Relaxed crystal structures

Na3Ca3GaP4 (P63mc), relaxed in r2SCAN:
{"group": "P6_3mc", "cell": {"a": 9.151, "c": 7.018}, "sites": [["Na", "6c", 0.1364, 0.8636, 0], ["Ca", "6c", 0.4756, 0.5244, 0.3275], ["Ga", "2b", "1/3", "2/3", 0.7071], ["P", "2b", "1/3", "2/3", 0.0556], ["P", "6c", 0.1913, 0.8087, 0.6003]]}

Na3Ca3AlP4 (P63mc), relaxed in r2SCAN:
{"group": "P6_3mc", "cell": {"a": 9.159, "c": 7.022}, "sites": [["Na", "6c", 0.1357, 0.8643, 0], ["Ca", "6c", 0.4741, 0.5259, 0.3296], ["Al", "2b", "1/3", "2/3", 0.7092], ["P", "2b", "1/3", "2/3", 0.0541], ["P", "6c", 0.1919, 0.8081, 0.6027]]}

Na6MgS4 (P63mc), relaxed in r2SCAN:
{"group": "P6_3mc", "cell": {"a": 9.003, "c": 6.929}, "sites": [["Na", "6c", 0.1461, 0.8539, 0], ["Na", "6c", 0.467, 0.533, 0.33], ["Mg", "2b", "1/3", "2/3", 0.7128], ["S", "2b", "1/3", "2/3", 0.0632], ["S", "6c", 0.1856, 0.8144, 0.6037]]}

Na6MgSe4 (P63mc), relaxed in r2SCAN:
{"group": "P6_3mc", "cell": {"a": 9.392, "c": 7.222}, "sites": [["Na", "6c", 0.1474, 0.8526, 0], ["Na", "6c", 0.4681, 0.5319, 0.3305], ["Mg", "2b", "1/3", "2/3", 0.7112], ["Se", "2b", "1/3", "2/3", 0.0655], ["Se", "6c", 0.1845, 0.8155, 0.6027]]}

Na3ZrCl6F (P63mc), relaxed in r2SCAN:
{"group": "P6_3mc", "cell": {"a": 9.208, "c": 6.865}, "sites": [["Cl", "6c", 0.1688, 0.8312, 0.98], ["Cl", "6c", 0.4523, 0.5477, 0.3035], ["F", "2b", "1/3", "2/3", 0.7697], ["Zr", "2b", "1/3", "2/3", 0.0618], ["Na", "6c", 0.1906, 0.8094, 0.5826]]}

Na6LiSe3F (P63mc), relaxed in r2SCAN:
{"group": "P6_3mc", "cell": {"a": 9.751, "c": 5.8}, "sites": [["Na", "6c", 0.1329, 0.8671, 0], ["Na", "6c", 0.4521, 0.5479, 0.2133], ["Li", "2b", "1/3", "2/3", 0.7035], ["F", "2b", "1/3", "2/3", 0.0213], ["Se", "6c", 0.1889, 0.8111, 0.5279]]}

Na6CaSeS3 (P63mc), relaxed in r2SCAN:
{"group": "P6_3mc", "cell": {"a": 9.355, "c": 7.176}, "sites": [["Na", "6c", 0.1395, 0.8605, 0], ["Na", "6c", 0.4672, 0.5328, 0.3534], ["Ca", "2b", "1/3", "2/3", 0.7137], ["Se", "2b", "1/3", "2/3", 0.0948], ["S", "6c", 0.1782, 0.8218, 0.6081]]}

Na6LiS3Br (P63mc), relaxed in r2SCAN:
{"group": "P6_3mc", "cell": {"a": 9.004, "c": 6.887}, "sites": [["Na", "6c", 0.132, 0.868, 0], ["Na", "6c", 0.479, 0.521, 0.3531], ["Li", "2b", "1/3", "2/3", 0.6818], ["Br", "2b", "1/3", "2/3", 0.0819], ["S", "6c", 0.1848, 0.8152, 0.6181]]}

Na6MgSeS3 (P63mc), relaxed in r2SCAN:
{"group": "P6_3mc", "cell": {"a": 9.055, "c": 7.045}, "sites": [["Na", "6c", 0.1434, 0.8566, 0], ["Na", "6c", 0.4708, 0.5292, 0.3422], ["Mg", "2b", "1/3", "2/3", 0.7054], ["Se", "2b", "1/3", "2/3", 0.0686], ["S", "6c", 0.1851, 0.8149, 0.6083]]}

Na6MgSeS3 (Cmc21), relaxed in r2SCAN:
{"group": "Cmc2_1", "cell": {"a": 9.133, "b": 15.773, "c": 6.985}, "sites": [["Na", "4a", 0, 0.8546, 0.005], ["Na", "8b", 0.2263, 0.0704, -0.023], ["Na", "4a", 0, 0.536, 0.3134], ["Na", "8b", 0.7043, 0.2292, 0.3123], ["Mg", "4a", 0, 0.6643, 0.7005], ["S", "4a", 0, 0.6667, 0.0481], ["Se", "4a", 0, 0.8185, 0.5882], ["S", "8b", 0.282, 0.0926, 0.5871]]}

Na6MgSeS3 (Pmn21), relaxed in r2SCAN:
{"group": "Pmn2_1", "cell": {"a": 8.926, "b": 6.578, "c": 8.951}, "sites": [["Mg", "2a", 0, 0.7427, 0], ["Se", "2a", 0, 0.9473, 0.2503], ["S", "2a", 0, 0.9385, 0.7599], ["S", "4b", 0.2451, 0.5559, 0.0069], ["Na", "2a", 0, 0.6782, 0.508], ["Na", "2a", 0, 0.1842, 0.5109], ["Na", "4b", 0.2867, 0.7515, 0.292], ["Na", "4b", 0.2789, 0.7413, 0.7258]]}
